Relaxed point defects in In11Rb12Sc3O26 (R3)

Each is one defect in a periodic cell, named by the atoms that it adds and removes. Nearby atoms may have rearranged, and its site needn't be the most stable one. Unless it was free, the lattice is the bulk crystal's, which may come from another functional.

One In vacancy (In21O52Rb24Sc6, net moment 1 μB), relaxed in r2SCAN:
103
Lattice="5.9846 10.3656 0 5.9846 -10.3656 0 0 13.8207 -12.989" pbc="T T T"
Rb 5.119 6.487 -12.967
Rb 9.777 11.555 -12.967
Rb 3.06 13.055 -12.967
Rb 8.893 14.592 -12.963
Rb 2.207 16.1 -12.963
Rb 6.857 21.137 -12.964
Rb 7.387 9.042 -12.924
Rb 4.138 9.814 -12.924
Rb 6.431 12.242 -12.924
Rb 5.522 15.406 -12.945
Rb 7.837 17.81 -12.945
Rb 4.597 18.613 -12.945
O 3.232 6.112 -10.872
O 8.691 7.689 -10.869
O 5.562 8.473 -10.868
O 2.315 9.362 -10.869
O 11.046 10.109 -10.872
O 7.836 10.946 -10.868
O 4.558 11.679 -10.868
O 6.951 14.047 -10.869
O 3.678 14.877 -10.872
O 5.985 17.276 -10.881
O 6.461 5.381 -10.819
O 1.431 12.446 -10.819
O 10.065 13.27 -10.819
In 5.525 1.606 -9.763
In 7.818 3.982 -9.763
In 4.614 4.779 -9.763
In 3.704 7.985 -9.754
In 9.188 9.581 -9.754
In 5.064 13.532 -9.754
Sc 6.907 7.164 -9.739
In 5.985 10.366 -9.736
Sc 2.752 11.169 -9.739
Sc 8.297 12.765 -9.739
In 7.361 15.94 -9.726
In 4.141 16.753 -9.725
In 6.455 19.136 -9.726
O 5.986 3.456 -8.617
O 8.254 5.878 -8.613
O 5.107 6.665 -8.611
O 1.869 7.447 -8.644
O 10.571 8.261 -8.644
O 7.347 9.003 -8.62
O 4.124 9.868 -8.62
O 0.965 10.645 -8.614
O 9.629 11.456 -8.611
O 6.485 12.227 -8.62
O 3.22 12.977 -8.611
O 8.738 14.574 -8.614
O 5.516 15.39 -8.644
Rb 5.077 -0.291 -6.594
Rb 9.684 4.542 -6.593
Rb 3.195 6.115 -6.593
Rb 8.779 7.713 -6.566
Rb 2.291 9.272 -6.566
Rb 6.885 14.112 -6.566
Rb 7.368 2.134 -6.526
Rb 4.15 2.919 -6.526
Rb 6.438 5.313 -6.527
Rb 5.523 8.498 -6.514
Rb 7.834 10.899 -6.514
Rb 4.599 11.7 -6.514
In 5.985 -3.455 -5.584
O 6.41 -1.718 -4.426
O 3.246 -0.825 -4.361
O 8.663 0.78 -4.383
O 5.561 1.563 -4.362
O 2.329 2.474 -4.383
O 11.062 3.223 -4.361
O 7.836 4.034 -4.362
O 4.558 4.769 -4.362
O 1.293 5.674 -4.427
O 10.253 6.41 -4.426
O 6.963 7.112 -4.383
O 3.648 7.968 -4.361
O 5.985 10.366 -4.417
In 3.694 1.064 -3.281
In 9.202 2.667 -3.281
In 5.985 3.455 -3.264
In 5.06 6.635 -3.281
In 7.349 9.032 -3.262
In 4.148 9.851 -3.262
In 6.458 12.214 -3.262
Sc 6.934 0.349 -3.212
Sc 2.821 4.187 -3.212
Sc 8.201 5.83 -3.212
In 5.511 -5.374 -3.118
In 7.884 -2.906 -3.118
In 4.56 -2.084 -3.118
O 1.874 0.537 -2.195
O 10.568 1.354 -2.195
O 5.513 8.475 -2.195
O 5.985 -3.455 -2.095
O 8.221 -1.007 -2.141
O 5.139 -0.244 -2.138
O 7.345 2.082 -2.139
O 4.116 2.964 -2.139
O 1.003 3.75 -2.141
O 9.613 4.572 -2.138
O 6.494 5.32 -2.139
O 3.204 6.038 -2.138
O 8.732 7.623 -2.14
